Relaxed structures from a DFT study of these cases:
- bulk wurtzite AlN; stress-free
- bulk rock-salt TiN; stress-free
- a shorted capacitor of wurtzite AlN (0001) between Ti-ended TiN(111) electrodes; 12 cation planes thick, rock-salt TiN strained to fit the film, abrupt single-domain model

They can include metastable forms, forms that only their symmetry keeps from distorting, and reference structures, such as a clean host or a free molecule. Many lattices were held, and may come from another functional. Learned potentials proposed many of the starting structures, and made any amorphous part.

A periodic stack of film and electrode (12 Al, 15 N and 4 Ti atoms), relaxed in r2SCAN+rVV10 with its third lattice vector free:
31
Lattice="3.1007 0 0 -1.5503 2.6853 0 -0.0069 1.7972 39.2098" pbc="T T T"
Al 1.55 2.683 0.001
N 1.549 2.684 1.896
Al 1.549 0.894 2.485
N 1.55 0.899 4.379
Al 1.55 2.689 4.971
N 1.55 2.692 6.865
Al 1.55 0.903 7.455
N 1.549 0.902 9.349
Al 1.55 2.691 9.94
N 1.549 2.69 11.833
Al 1.549 0.9 12.424
N 1.549 0.901 14.318
Al 1.549 2.691 14.908
N 1.549 2.692 16.803
Al 1.549 0.902 17.394
N 1.55 0.904 19.288
Al 1.55 2.694 19.879
N 1.551 2.694 21.773
Al 0 3.59 22.363
N 0.002 3.589 24.258
Al 1.552 2.694 24.85
N 1.555 2.689 26.754
Al 0.005 1.794 27.38
Ti 1.556 2.684 29.641
N 0.001 3.58 30.761
Ti 0.002 1.789 31.925
N 1.548 2.687 33.141
Ti -0.011 3.578 34.347
N -0.01 1.795 35.557
Ti 1.538 2.693 36.595
N 1.544 2.69 38.63
